Relaxed structures from a DFT study of C substituting for Si at the Σ9 (221)[1-10] symmetric tilt grain boundary in fluorite CoSi2

They can include metastable forms and reference structures, such as a clean host or a free molecule. Learned potentials proposed many of the starting structures, and made any amorphous part.

A periodic cell (CCo84Si167), relaxed in r2SCAN with the first 42 atoms held:
252
Lattice="11.276 0 0 0 11.276 0 0 0 24.9794" pbc="T T T"
Si 0.94 6.16 0.242
Si 4.698 6.16 0.242
Si 8.457 6.16 0.242
Co 2.819 4.987 0.597
Co 6.578 4.987 0.597
Co 10.336 4.987 0.597
Si 0.94 3.656 0.816
Si 4.698 3.656 0.816
Si 8.457 3.656 0.816
Si 2.819 9.243 1.074
Si 6.578 9.243 1.074
Si 10.336 9.243 1.074
Co 0.94 8.095 1.354
Co 4.698 8.095 1.354
Co 8.457 8.095 1.354
Si 2.819 6.859 1.876
Si 6.578 6.859 1.876
Si 10.336 6.859 1.876
Si 0.94 1.265 1.994
Si 4.698 1.265 1.994
Si 8.457 1.265 1.994
Si 0.94 6.903 22.986
Si 4.698 6.903 22.986
Si 8.457 6.903 22.986
Si 2.819 1.221 23.104
Si 6.578 1.221 23.104
Si 10.336 1.221 23.104
Co 0.94 2.457 23.626
Co 4.698 2.457 23.626
Co 8.457 2.457 23.626
Si 2.819 3.605 23.905
Si 6.578 3.605 23.905
Si 10.336 3.605 23.905
Si 0.94 9.294 24.164
Si 4.698 9.294 24.164
Si 8.457 9.294 24.164
Co 2.819 10.625 24.382
Co 6.578 10.625 24.382
Co 10.336 10.625 24.382
Si 0.94 0.522 24.738
Si 4.698 0.522 24.738
Si 8.457 0.522 24.738
Co 2.819 0.005 2.107
Co 6.583 0.009 2.094
Co 10.342 0.001 2.122
Si 0.948 9.984 2.749
Si 4.706 9.992 2.703
Si 8.467 9.988 2.715
Si 2.826 4.386 2.751
Si 6.595 4.38 2.752
Si 10.35 4.394 2.754
Co 0.945 3.136 3.116
Co 4.704 3.133 3.118
Co 8.483 3.129 3.125
Si 2.825 1.872 3.597
Si 6.592 1.88 3.57
Si 10.356 1.861 3.618
Si 0.957 7.535 3.641
Si 4.717 7.511 3.611
Si 8.475 7.514 3.615
Co 2.837 6.282 4.066
Co 6.599 6.274 4.066
Co 10.356 6.291 4.076
Si 2.846 10.685 4.411
Si 6.605 10.684 4.403
Si 10.357 10.68 4.425
Si 0.958 5.019 4.489
Si 4.718 5.014 4.491
Si 8.481 5.015 4.492
Co 4.728 9.437 4.865
Co 8.483 9.434 4.888
Co 0.967 9.459 4.965
Si 4.717 2.536 5.369
Si 8.52 2.526 5.378
Si 0.968 2.552 5.359
Si 2.853 8.172 5.365
Si 6.61 8.169 5.365
Si 10.359 8.172 5.392
Co 2.824 1.258 5.808
Co 6.622 1.282 5.76
Co 10.408 1.233 5.851
Si 4.745 0.036 6.193
Si 8.487 0.017 6.242
Si 2.854 5.668 6.263
Si 6.617 5.656 6.264
Si 10.373 5.678 6.277
Si 0.99 0.004 6.354
Co 0.977 4.415 6.713
Co 4.733 4.41 6.719
Co 8.508 4.404 6.714
Si 10.381 3.143 7.148
Si 2.859 3.152 7.128
Si 6.622 3.15 7.115
Si 4.769 8.795 7.057
Si 8.488 8.8 7.1
Si 0.973 8.834 7.19
Co 6.619 7.539 7.584
Co 2.865 7.564 7.574
Co 10.385 7.576 7.614
Si 2.854 0.664 8.027
Si 6.656 0.687 7.993
Si 0.981 6.304 8.036
Si 4.729 6.303 8.045
Si 8.498 6.293 8.041
Si 10.432 0.615 8.089
Co 4.775 10.704 8.378
Co 8.523 10.671 8.456
Si 2.984 9.448 8.747
Si 0.995 3.844 8.9
Si 4.75 3.838 8.915
Si 8.525 3.792 8.904
Si 6.622 9.437 8.87
Si 10.35 9.406 8.973
Co 1.048 10.562 9.029
Co 10.425 2.541 9.4
Co 2.879 2.553 9.384
Co 6.64 2.575 9.377
Si 4.78 1.317 9.698
Si 6.596 6.961 9.746
Si 8.511 1.306 9.755
Si 1.021 1.415 9.782
Si 10.344 6.929 9.765
Si 2.805 7.052 9.755
Co 1 5.729 10.327
Co 8.487 5.668 10.296
Co 4.68 5.78 10.362
Si 2.858 4.45 10.459
Si 6.583 4.472 10.483
Si 10.392 4.456 10.478
Si 8.427 10.003 10.637
Si 4.737 10.122 10.567
C 0.594 9.747 10.785
Co 2.5 9.245 10.929
Co 6.487 8.802 11.151
Co 10.258 8.755 11.194
Si 8.369 7.632 11.438
Si 0.929 7.733 11.413
Si 4.46 7.837 11.43
Co 1.166 0.164 11.631
Si 10.443 1.874 11.615
Si 2.884 1.953 11.643
Si 6.701 2.025 11.653
Co 4.851 0.719 11.839
Co 8.566 0.616 11.884
Si 10.424 10.689 12.231
Si 6.665 10.764 12.25
Si 3.173 10.772 12.414
Si 2.761 5.088 12.698
Si 6.458 5.095 12.732
Si 10.309 5.052 12.729
Co 4.599 6.352 13.045
Co 8.406 6.195 13.074
Co 0.906 6.295 13.057
Si 10.261 7.545 13.316
Si 6.553 7.566 13.294
Si 0.979 1.822 13.353
Si 2.735 7.581 13.402
Si 4.675 2.03 13.553
Si 8.411 1.986 13.565
Co 10.386 3.04 13.733
Co 2.759 3.126 13.767
Co 6.545 3.169 13.861
Si 8.475 4.334 14.338
Si 0.906 4.366 14.32
Si 4.635 4.417 14.322
Si 2.748 9.947 14.534
Si 6.525 9.956 14.451
Si 10.265 9.96 14.457
Co 4.624 11.217 14.486
Co 0.886 11.195 14.563
Co 8.387 11.231 14.589
Si 10.314 1.228 15.173
Si 2.755 1.257 15.16
Si 6.519 1.251 15.187
Si 0.891 6.845 15.236
Si 8.41 6.843 15.213
Si 4.649 6.857 15.238
Co 6.533 8.098 15.585
Co 10.277 8.095 15.591
Co 2.767 8.101 15.65
Si 10.322 3.71 16.039
Si 2.778 3.736 16.052
Si 6.542 3.747 16.099
Si 0.864 9.351 16.078
Si 4.659 9.371 16.058
Si 8.404 9.367 16.059
Co 0.901 4.963 16.53
Co 4.656 4.97 16.534
Co 8.443 4.953 16.527
Si 0.903 0.573 16.876
Si 4.658 0.578 16.867
Si 8.42 0.579 16.884
Si 2.777 6.223 16.997
Si 6.551 6.226 16.975
Si 10.304 6.23 16.984
Co 2.784 1.825 17.332
Co 10.306 1.825 17.344
Co 6.535 1.825 17.356
Si 6.548 8.719 17.834
Si 10.301 8.72 17.839
Si 0.909 3.091 17.86
Si 4.661 3.094 17.863
Si 8.427 3.083 17.861
Si 2.789 8.726 17.869
Co 0.907 9.995 18.25
Co 4.673 9.998 18.238
Co 8.425 9.991 18.246
Si 0.915 5.61 18.733
Si 4.674 5.614 18.735
Si 8.439 5.609 18.728
Si 2.79 11.25 18.708
Si 6.551 11.247 18.712
Si 10.305 11.248 18.707
Co 2.795 6.867 19.215
Co 6.558 6.866 19.2
Co 10.315 6.87 19.207
Si 2.798 2.489 19.561
Si 6.556 2.49 19.573
Si 10.317 2.489 19.566
Si 0.915 8.14 19.624
Si 4.679 8.14 19.616
Si 8.434 8.138 19.62
Co 0.921 3.748 20.08
Co 4.678 3.751 20.082
Co 8.439 3.75 20.079
Si 0.923 10.628 20.471
Si 4.683 10.627 20.466
Si 8.44 10.626 20.469
Si 2.801 5.001 20.563
Si 6.561 5.002 20.558
Si 10.319 5.002 20.558
Co 2.804 0.619 20.9
Co 6.563 0.616 20.906
Co 10.32 0.617 20.902
Si 0.926 1.847 21.365
Si 4.684 1.848 21.363
Si 8.442 1.848 21.363
Si 2.811 7.496 21.399
Si 6.57 7.495 21.391
Si 10.329 7.496 21.395
Co 0.931 8.768 21.867
Co 4.69 8.766 21.861
Co 8.448 8.766 21.864
Si 8.451 4.337 22.25
Si 2.81 10.015 22.23
Si 6.566 10.011 22.233
Si 10.325 10.013 22.232
Si 0.934 4.337 22.25
Si 4.692 4.338 22.251
Co 2.817 5.634 22.869
Co 6.575 5.634 22.867
Co 10.334 5.634 22.866

A periodic cell (CCo84Si167), relaxed in r2SCAN with the first 42 atoms held:
252
Lattice="11.276 0 0 0 11.276 0 0 0 24.9794" pbc="T T T"
Si 0.94 6.16 0.242
Si 4.698 6.16 0.242
Si 8.457 6.16 0.242
Co 2.819 4.987 0.597
Co 6.578 4.987 0.597
Co 10.336 4.987 0.597
Si 0.94 3.656 0.816
Si 4.698 3.656 0.816
Si 8.457 3.656 0.816
Si 2.819 9.243 1.074
Si 6.578 9.243 1.074
Si 10.336 9.243 1.074
Co 0.94 8.095 1.354
Co 4.698 8.095 1.354
Co 8.457 8.095 1.354
Si 2.819 6.859 1.876
Si 6.578 6.859 1.876
Si 10.336 6.859 1.876
Si 0.94 1.265 1.994
Si 4.698 1.265 1.994
Si 8.457 1.265 1.994
Si 0.94 6.903 22.986
Si 4.698 6.903 22.986
Si 8.457 6.903 22.986
Si 2.819 1.221 23.104
Si 6.578 1.221 23.104
Si 10.336 1.221 23.104
Co 0.94 2.457 23.626
Co 4.698 2.457 23.626
Co 8.457 2.457 23.626
Si 2.819 3.605 23.905
Si 6.578 3.605 23.905
Si 10.336 3.605 23.905
Si 0.94 9.294 24.164
Si 4.698 9.294 24.164
Si 8.457 9.294 24.164
Co 2.819 10.625 24.382
Co 6.578 10.625 24.382
Co 10.336 10.625 24.382
Si 0.94 0.522 24.738
Si 4.698 0.522 24.738
Si 8.457 0.522 24.738
Co 2.824 0.003 2.111
Co 6.583 0.003 2.102
Co 10.34 0.004 2.095
Si 6.586 4.385 2.75
Si 0.949 9.983 2.712
Si 4.706 9.984 2.715
Si 8.466 9.983 2.711
Si 2.831 4.387 2.752
Si 10.35 4.389 2.754
Co 0.952 3.139 3.11
Co 4.709 3.138 3.115
Co 8.467 3.139 3.106
Si 2.831 1.873 3.587
Si 6.588 1.875 3.574
Si 10.348 1.877 3.563
Si 0.961 7.497 3.615
Si 4.714 7.502 3.616
Si 8.472 7.495 3.617
Co 2.843 6.265 4.081
Co 6.588 6.261 4.08
Co 10.358 6.268 4.086
Si 2.843 10.673 4.418
Si 6.6 10.668 4.409
Si 10.36 10.665 4.401
Si 0.964 4.999 4.519
Si 4.717 4.99 4.533
Si 8.476 5.006 4.498
Co 0.967 9.415 4.875
Co 4.723 9.42 4.882
Co 8.482 9.416 4.875
Si 0.976 2.537 5.358
Si 4.728 2.527 5.363
Si 8.487 2.536 5.354
Si 2.85 8.157 5.383
Si 6.605 8.156 5.376
Si 10.366 8.157 5.393
Co 10.37 1.27 5.748
Co 2.853 1.272 5.79
Co 6.611 1.27 5.765
Si 0.969 0.005 6.203
Si 4.741 0.006 6.222
Si 8.489 0.011 6.204
Si 2.868 5.632 6.277
Si 6.595 5.619 6.278
Si 10.39 5.653 6.291
Co 8.496 4.391 6.72
Co 4.72 4.34 6.785
Co 1.003 4.375 6.756
Si 10.376 3.129 7.121
Si 0.993 8.771 7.087
Si 4.745 8.77 7.095
Si 8.498 8.77 7.085
Si 2.858 3.091 7.224
Si 6.631 3.111 7.163
Co 2.871 7.51 7.602
Co 6.622 7.506 7.586
Co 10.387 7.547 7.631
Si 10.351 0.64 7.945
Si 2.882 0.622 7.981
Si 6.657 0.642 7.98
Si 0.989 6.278 8.068
Si 4.748 6.253 8.078
Si 8.513 6.274 8.057
Co 8.507 10.648 8.403
Co 0.987 10.651 8.4
Co 4.762 10.664 8.428
Si 8.523 3.799 8.912
Si 2.893 9.416 8.855
Si 6.63 9.404 8.851
Si 10.405 9.452 8.909
Si 4.748 3.719 8.988
Si 1.026 3.795 8.951
Co 6.69 2.489 9.435
Co 10.387 2.522 9.371
Si 0.911 1.261 9.556
Co 2.852 2.383 9.642
Si 4.829 1.236 9.743
Si 8.572 1.22 9.81
Si 2.884 6.937 9.786
Si 6.643 6.924 9.758
Si 10.41 7.035 9.807
Co 4.772 5.634 10.344
Co 8.56 5.71 10.348
Co 0.969 5.713 10.355
Si 6.685 4.417 10.502
Si 10.401 4.427 10.456
Si 8.487 10.02 10.536
Si 2.859 4.418 10.569
Si 4.841 10.023 10.621
Si 1.124 10.175 10.601
Co 6.671 8.786 11.117
Co 2.893 8.861 11.12
C 3.376 1.454 11.229
Co 10.433 9.139 11.341
Si 4.758 7.657 11.415
Si 8.604 7.718 11.437
Si 0.973 7.753 11.439
Co 1.587 1.119 11.657
Si 6.823 1.889 11.672
Si 10.501 2.058 11.662
Co 4.913 0.66 11.899
Co 8.868 0.416 11.97
Si 6.814 10.717 12.285
Si 3.067 10.77 12.261
Si 11.079 11.073 12.382
Si 6.545 5.088 12.736
Si 10.308 5.105 12.71
Si 2.775 5.075 12.791
Co 0.9 6.307 13.069
Co 4.674 6.269 13.088
Co 8.434 6.284 13.06
Si 2.812 7.595 13.286
Si 6.56 7.602 13.297
Si 10.315 7.625 13.331
Si 8.469 1.95 13.546
Si 0.894 2.046 13.584
Si 4.657 2.017 13.584
Co 6.588 3.117 13.804
Co 10.297 3.175 13.835
Co 2.772 3.155 13.949
Si 4.692 4.382 14.349
Si 8.433 4.403 14.345
Si 10.235 9.991 14.329
Si 0.892 4.434 14.369
Si 2.759 9.983 14.452
Si 6.521 9.998 14.497
Co 0.883 11.251 14.515
Co 4.634 11.244 14.577
Co 8.391 11.24 14.637
Si 2.773 1.251 15.212
Si 6.53 1.268 15.201
Si 10.293 1.26 15.188
Si 0.9 6.89 15.231
Si 4.666 6.875 15.233
Si 8.435 6.889 15.214
Co 2.783 8.126 15.586
Co 6.54 8.118 15.597
Co 10.303 8.163 15.591
Si 0.886 9.404 16.043
Si 2.782 3.772 16.127
Si 6.559 3.756 16.08
Si 10.305 3.771 16.094
Si 4.652 9.388 16.063
Si 8.415 9.39 16.08
Co 4.675 4.988 16.546
Co 8.429 5.007 16.545
Co 0.901 5.014 16.564
Si 0.905 0.606 16.889
Si 4.668 0.6 16.895
Si 8.422 0.601 16.909
Si 2.793 6.264 16.985
Si 6.55 6.259 16.988
Si 10.3 6.28 16.98
Co 2.786 1.845 17.377
Co 6.545 1.859 17.371
Co 10.311 1.854 17.357
Si 2.789 8.741 17.834
Si 6.553 8.742 17.84
Si 10.308 8.752 17.839
Si 0.912 3.122 17.875
Si 4.668 3.112 17.875
Si 8.43 3.12 17.866
Co 0.915 10.017 18.237
Co 4.671 10.008 18.247
Co 8.43 10.011 18.265
Si 4.681 5.633 18.745
Si 8.44 5.636 18.747
Si 2.796 11.259 18.716
Si 6.55 11.266 18.709
Si 10.31 11.266 18.708
Si 0.918 5.64 18.758
Co 2.802 6.89 19.21
Co 6.559 6.889 19.212
Co 10.315 6.896 19.208
Si 2.8 2.508 19.589
Si 6.56 2.509 19.585
Si 10.319 2.509 19.581
Si 0.921 8.161 19.615
Si 4.679 8.156 19.62
Si 8.435 8.156 19.625
Co 0.923 3.769 20.092
Co 4.68 3.768 20.089
Co 8.442 3.768 20.086
Si 0.925 10.636 20.47
Si 4.684 10.635 20.474
Si 8.443 10.639 20.482
Si 2.803 5.02 20.564
Si 6.562 5.018 20.562
Si 10.321 5.022 20.561
Co 2.805 0.623 20.907
Co 6.563 0.626 20.906
Co 10.325 0.627 20.903
Si 0.927 1.858 21.365
Si 4.684 1.858 21.364
Si 8.444 1.858 21.362
Si 2.813 7.505 21.399
Si 6.571 7.505 21.401
Si 10.329 7.506 21.4
Co 0.932 8.772 21.864
Co 4.691 8.772 21.867
Co 8.449 8.772 21.87
Si 2.81 10.017 22.231
Si 6.568 10.019 22.232
Si 10.328 10.019 22.231
Si 0.934 4.344 22.26
Si 4.693 4.343 22.258
Si 8.452 4.341 22.256
Co 2.817 5.639 22.871
Co 6.577 5.637 22.87
Co 10.333 5.638 22.869

A periodic cell (CCo84Si167), relaxed in r2SCAN with the first 42 atoms held:
252
Lattice="11.276 0 0 0 11.276 0 0 0 24.9794" pbc="T T T"
Si 0.94 6.16 0.242
Si 4.698 6.16 0.242
Si 8.457 6.16 0.242
Co 2.819 4.987 0.597
Co 6.578 4.987 0.597
Co 10.336 4.987 0.597
Si 0.94 3.656 0.816
Si 4.698 3.656 0.816
Si 8.457 3.656 0.816
Si 2.819 9.243 1.074
Si 6.578 9.243 1.074
Si 10.336 9.243 1.074
Co 0.94 8.095 1.354
Co 4.698 8.095 1.354
Co 8.457 8.095 1.354
Si 2.819 6.859 1.876
Si 6.578 6.859 1.876
Si 10.336 6.859 1.876
Si 0.94 1.265 1.994
Si 4.698 1.265 1.994
Si 8.457 1.265 1.994
Si 0.94 6.903 22.986
Si 4.698 6.903 22.986
Si 8.457 6.903 22.986
Si 2.819 1.221 23.104
Si 6.578 1.221 23.104
Si 10.336 1.221 23.104
Co 0.94 2.457 23.626
Co 4.698 2.457 23.626
Co 8.457 2.457 23.626
Si 2.819 3.605 23.905
Si 6.578 3.605 23.905
Si 10.336 3.605 23.905
Si 0.94 9.294 24.164
Si 4.698 9.294 24.164
Si 8.457 9.294 24.164
Co 2.819 10.625 24.382
Co 6.578 10.625 24.382
Co 10.336 10.625 24.382
Si 0.94 0.522 24.738
Si 4.698 0.522 24.738
Si 8.457 0.522 24.738
Co 2.819 0.002 2.099
Co 6.577 0.001 2.105
Co 10.338 0.004 2.095
Si 2.823 4.375 2.748
Si 6.577 4.375 2.747
Si 10.335 4.373 2.745
Si 0.94 9.982 2.712
Si 4.698 9.98 2.719
Si 8.456 9.983 2.715
Co 0.942 3.13 3.111
Co 4.702 3.127 3.118
Co 8.454 3.128 3.114
Si 2.821 1.863 3.579
Si 6.579 1.856 3.592
Si 10.336 1.863 3.578
Si 0.941 7.486 3.611
Si 4.697 7.49 3.613
Si 8.454 7.491 3.612
Co 2.82 6.255 4.078
Co 6.575 6.257 4.072
Co 10.334 6.254 4.069
Si 6.574 10.648 4.412
Si 2.82 10.652 4.407
Si 10.334 10.652 4.403
Si 0.939 4.989 4.503
Si 4.698 4.988 4.507
Si 8.453 4.987 4.503
Co 0.94 9.402 4.873
Co 4.694 9.402 4.887
Co 8.452 9.406 4.879
Si 0.942 2.506 5.356
Si 4.711 2.499 5.365
Si 8.456 2.5 5.357
Si 2.816 8.139 5.39
Si 6.575 8.141 5.382
Si 10.333 8.145 5.368
Co 2.827 1.241 5.767
Co 6.59 1.221 5.79
Co 10.337 1.239 5.763
Si 0.944 11.266 6.215
Si 4.702 11.256 6.248
Si 2.82 5.611 6.269
Si 6.573 5.605 6.261
Si 10.328 5.6 6.252
Si 8.472 11.247 6.26
Co 8.452 4.346 6.727
Co 0.936 4.354 6.73
Co 4.701 4.351 6.736
Si 2.82 3.092 7.14
Si 10.331 3.082 7.141
Si 0.933 8.748 7.078
Si 4.694 8.747 7.098
Si 8.451 8.739 7.079
Si 6.577 3.079 7.155
Co 2.809 7.487 7.617
Co 6.568 7.484 7.595
Co 10.32 7.476 7.57
Si 2.833 0.625 7.992
Si 6.612 0.583 8.016
Si 10.352 0.618 7.982
Si 0.934 6.23 8.032
Si 8.426 6.22 8.036
Si 4.7 6.227 8.063
Co 0.955 10.635 8.403
Co 4.701 10.616 8.455
Co 8.529 10.573 8.47
Si 4.7 3.735 8.933
Si 8.451 3.735 8.922
Si 0.915 3.755 8.923
Si 10.421 9.325 8.915
Si 2.833 9.386 8.876
Si 6.584 9.385 8.863
Co 2.804 2.492 9.397
Co 6.593 2.459 9.408
Co 10.33 2.459 9.405
Si 10.275 6.828 9.664
Si 0.946 1.231 9.754
Si 4.695 1.236 9.764
Si 8.463 1.205 9.795
Si 2.802 6.886 9.762
Si 6.564 6.879 9.76
Co 4.657 5.624 10.376
Co 8.437 5.632 10.363
Co 0.872 5.69 10.385
Si 6.563 4.344 10.523
Si 10.317 4.322 10.529
Si 2.781 4.356 10.508
Si 1.004 10.068 10.546
Si 4.695 9.984 10.639
Si 8.478 9.988 10.609
Co 6.647 8.755 11.111
C 1.4 7.331 11.16
Co 2.695 8.69 11.2
Co 11.022 8.296 11.255
Si 4.723 7.647 11.413
Si 8.645 7.668 11.404
Si 2.819 1.913 11.672
Si 6.647 1.875 11.682
Si 10.364 1.903 11.688
Co 8.557 0.478 11.94
Co 0.937 0.557 11.904
Co 4.716 0.592 11.902
Si 10.431 10.446 12.203
Si 6.58 10.686 12.248
Si 2.858 10.684 12.266
Si 6.626 5.13 12.732
Si 2.863 5.164 12.707
Si 10.383 5.169 12.703
Co 0.972 6.527 12.809
Co 4.742 6.305 13.112
Co 8.491 6.323 13.1
Si 6.615 7.633 13.312
Si 2.913 7.628 13.396
Si 10.339 7.624 13.422
Si 0.963 2.019 13.54
Si 4.7 2.036 13.533
Si 8.512 2.001 13.533
Co 2.818 3.225 13.8
Co 6.615 3.155 13.794
Co 10.383 3.225 13.791
Si 4.739 4.41 14.343
Si 8.479 4.418 14.338
Si 0.966 4.52 14.256
Si 2.835 10.052 14.522
Si 6.607 10.054 14.506
Si 10.347 10.077 14.509
Co 4.712 0.028 14.621
Co 0.97 0.032 14.658
Co 8.467 0.044 14.696
Si 0.963 6.946 15.143
Si 2.838 1.337 15.197
Si 6.591 1.316 15.215
Si 10.362 1.326 15.197
Si 4.73 6.915 15.256
Si 8.477 6.915 15.254
Co 2.842 8.159 15.624
Co 6.602 8.161 15.604
Co 10.358 8.168 15.629
Si 2.836 3.8 16.072
Si 6.603 3.784 16.076
Si 10.365 3.798 16.065
Si 0.955 9.428 16.08
Si 4.723 9.426 16.076
Si 8.476 9.424 16.091
Co 4.718 5.016 16.542
Co 8.482 5.016 16.542
Co 0.96 5.058 16.472
Si 0.958 0.649 16.92
Si 4.711 0.641 16.91
Si 8.475 0.648 16.937
Si 2.84 6.287 16.987
Si 6.599 6.282 16.99
Si 10.355 6.291 16.987
Co 2.835 1.904 17.37
Co 6.586 1.896 17.383
Co 10.359 1.908 17.372
Si 0.958 3.179 17.847
Si 8.47 3.145 17.875
Si 4.712 3.15 17.879
Si 2.832 8.771 17.861
Si 6.595 8.768 17.855
Si 10.352 8.773 17.868
Co 0.954 10.042 18.268
Co 4.713 10.037 18.261
Co 8.47 10.037 18.277
Si 2.833 0.024 18.705
Si 6.589 0.017 18.711
Si 10.35 0.024 18.707
Si 4.712 5.649 18.745
Si 0.953 5.652 18.712
Si 8.471 5.65 18.746
Co 2.83 6.902 19.211
Co 6.59 6.904 19.213
Co 10.35 6.902 19.213
Si 2.828 2.531 19.588
Si 6.585 2.528 19.597
Si 10.348 2.534 19.589
Si 0.951 8.172 19.622
Si 4.708 8.173 19.621
Si 8.469 8.171 19.626
Co 0.95 3.795 20.079
Co 4.707 3.788 20.096
Co 8.464 3.786 20.093
Si 0.946 10.653 20.488
Si 4.703 10.65 20.483
Si 8.464 10.651 20.492
Si 2.827 5.037 20.566
Si 6.585 5.035 20.568
Si 10.344 5.035 20.564
Co 2.823 0.642 20.904
Co 6.581 0.638 20.909
Co 10.343 0.644 20.905
Si 0.945 1.879 21.358
Si 4.701 1.871 21.363
Si 8.461 1.871 21.364
Si 2.822 7.511 21.402
Si 6.582 7.513 21.403
Si 10.341 7.511 21.404
Co 0.943 8.777 21.869
Co 4.701 8.776 21.869
Co 8.461 8.776 21.872
Si 2.822 10.028 22.229
Si 6.58 10.025 22.231
Si 10.339 10.029 22.229
Si 0.943 4.348 22.256
Si 4.7 4.349 22.264
Si 8.46 4.349 22.262
Co 2.82 5.642 22.877
Co 6.579 5.643 22.878
Co 10.338 5.64 22.875
